Relaxed crystal structures

Rh3Sn4 (C2/m), relaxed in r2SCAN:
{"group": "C2/m", "cell": {"a": 12.885, "b": 4.081, "c": 5.392, "beta": 98.91}, "sites": [["Rh", "2a", 0, 0, 0], ["Rh", "4i", 0.2009, 0, 0.3259], ["Sn", "4i", 0.1789, 0, 0.8142], ["Sn", "4i", 0.4346, 0, 0.6958]]}

RhSn (P213), relaxed in PBEsol:
{"group": "P2_13", "cell": {"a": 5.129}, "sites": [["Rh", "4a", 0.1051, 0.1051, 0.1051], ["Sn", "4a", 0.4096, 0.4096, 0.4096]]}

Rh3Sn2 (P-3m1), relaxed in r2SCAN:
{"group": "P-3m1", "cell": {"a": 4.364, "c": 5.41}, "sites": [["Rh", "1a", 0, 0, 0], ["Rh", "2d", "1/3", "2/3", 0.3175], ["Sn", "2d", "1/3", "2/3", 0.7996]]}

Rh2Sn3 (P63/mmc), relaxed in r2SCAN:
{"group": "P6_3/mmc", "cell": {"a": 4.191, "c": 13.446}, "sites": [["Rh", "4f", "1/3", "2/3", 0.1454], ["Sn", "2b", 0, 0, 0.25], ["Sn", "4f", "1/3", "2/3", 0.5667]]}

Rh5Sn (Cmmm), relaxed in r2SCAN:
{"group": "Cmmm", "cell": {"a": 3.878, "b": 11.64, "c": 3.895}, "sites": [["Rh", "2a", 0, 0, 0], ["Rh", "4i", 0, 0.328, 0], ["Rh", "4j", 0, 0.1694, 0.5], ["Sn", "2c", 0.5, 0, 0.5]]}

Rh8Sn (I4/mmm), relaxed in r2SCAN:
{"group": "I4/mmm", "cell": {"a": 8.187, "c": 3.865}, "sites": [["Rh", "8h", 0.3284, 0.3284, 0], ["Rh", "8i", 0.337, 0, 0], ["Sn", "2a", 0, 0, 0]]}

Rh7Sn (P4/mmm), relaxed in r2SCAN:
{"group": "P4/mmm", "cell": {"a": 3.859, "c": 7.749}, "sites": [["Sn", "1a", 0, 0, 0], ["Rh", "1c", 0.5, 0.5, 0], ["Rh", "4i", 0, 0.5, 0.261], ["Rh", "1b", 0, 0, 0.5], ["Rh", "1d", 0.5, 0.5, 0.5]]}
